Relaxed surfaces of VB (Cmcm)

Miller indices refer to the conventional cell with roughly a = 3.0 Å, b = 8.0 Å, c = 2.9 Å. A slab's termination, or an adsorbate's site, needn't be the most stable one. Unless it was free, the lattice is the bulk crystal's, which may come from another functional.

A (010) slab (8 B and 8 V atoms), relaxed in PBEsol:
16
Lattice="2.9473 0 0 0 3.0146 0 0 0 28.8675" pbc="T T F"
V 0.737 0 7.332
B 2.21 1.507 7.956
B 0.737 1.507 8.938
V 2.21 0 9.62
V 0.737 1.507 11.272
B 2.21 0 11.939
B 0.737 0 12.941
V 2.21 1.507 13.613
V 0.737 0 15.255
B 2.21 1.507 15.927
B 0.737 1.507 16.929
V 2.21 0 17.596
V 0.737 1.507 19.247
B 2.21 0 19.93
B 0.737 0 20.912
V 2.21 1.507 21.536

A (111) slab (14 B and 14 V atoms), relaxed in PBEsol:
28
Lattice="4.216 0 0 -1.0778 4.1219 0 0 0 27.5467" pbc="T T F"
B 2.691 3.973 7.336
V 1.619 0.447 7.501
V -0.471 2.034 7.927
B 1.638 2.701 7.91
B 0.615 3.389 9.309
V 2.716 4.049 9.502
V 1.686 1.508 9.887
B -0.42 2.163 10.086
B 2.763 2.858 11.36
V 0.655 3.515 11.53
V 3.845 0.969 11.942
B 1.735 1.62 12.115
B 0.704 2.318 13.393
V 2.813 2.968 13.57
V 1.784 0.427 13.977
B 3.893 1.077 14.153
B 2.862 1.775 15.432
V 0.752 2.426 15.604
V 2.864 4.002 16.017
B 1.834 0.537 16.187
B 0.801 1.232 17.461
V 2.911 1.887 17.659
V 0.803 3.468 18.045
B 3.982 0.006 18.238
B 2.959 0.694 19.637
V 0.852 1.361 19.62
V 2.978 2.948 20.046
B 0.828 3.544 20.211

A (130) slab (14 B and 14 V atoms), relaxed in PBEsol:
28
Lattice="2.9473 0 0 0 6.0273 0 0 0 27.2716" pbc="T T F"
B 0.737 3.751 7.383
V 0.737 1.493 7.612
V 2.21 5.322 7.799
B 2.21 3.077 7.892
B 0.737 5.995 9.281
V 0.737 3.763 9.553
V 2.21 1.553 9.73
B 2.21 5.329 10.02
B 0.737 2.22 11.267
V 0.737 6.011 11.53
V 2.21 3.805 11.757
B 2.21 1.559 12.01
B 0.737 4.483 13.263
V 0.737 2.238 13.52
V 2.21 0.036 13.752
B 2.21 3.818 14.009
B 0.737 0.715 15.261
V 0.737 4.496 15.514
V 2.21 2.29 15.741
B 2.21 0.054 16.005
B 0.737 2.972 17.252
V 0.737 0.721 17.542
V 2.21 4.538 17.718
B 2.21 2.306 17.991
B 0.737 5.224 19.379
V 0.737 2.979 19.472
V 2.21 0.781 19.659
B 2.21 4.55 19.888

A (131) slab (14 B and 14 V atoms), relaxed in PBEsol:
28
Lattice="4.216 0 0 0.9826 5.0865 0 0 0 25.1028" pbc="T T F"
V 2.643 4.39 7.372
B 0.633 1.215 7.569
B 4.779 4.96 7.701
V 2.702 1.725 8.014
V 0.627 3.044 8.868
B 3.759 4.999 9.163
B 2.724 3.562 9.342
V 0.667 0.429 9.613
V 2.767 1.724 10.569
B 1.688 3.682 10.798
B 0.658 2.252 10.994
V 3.794 4.209 11.217
V 0.711 0.412 12.234
B 3.843 2.379 12.45
B 2.814 0.94 12.653
V 1.73 2.908 12.869
V 3.845 4.197 13.886
B 1.783 1.068 14.109
B 1.736 4.724 14.305
V 3.89 1.596 14.534
V 1.775 2.89 15.49
B 4.916 4.844 15.761
B 3.881 3.408 15.94
V 1.814 0.276 16.235
V 3.955 1.595 17.089
B 2.861 3.446 17.402
B 1.809 2.105 17.534
V 0.781 4.016 17.731
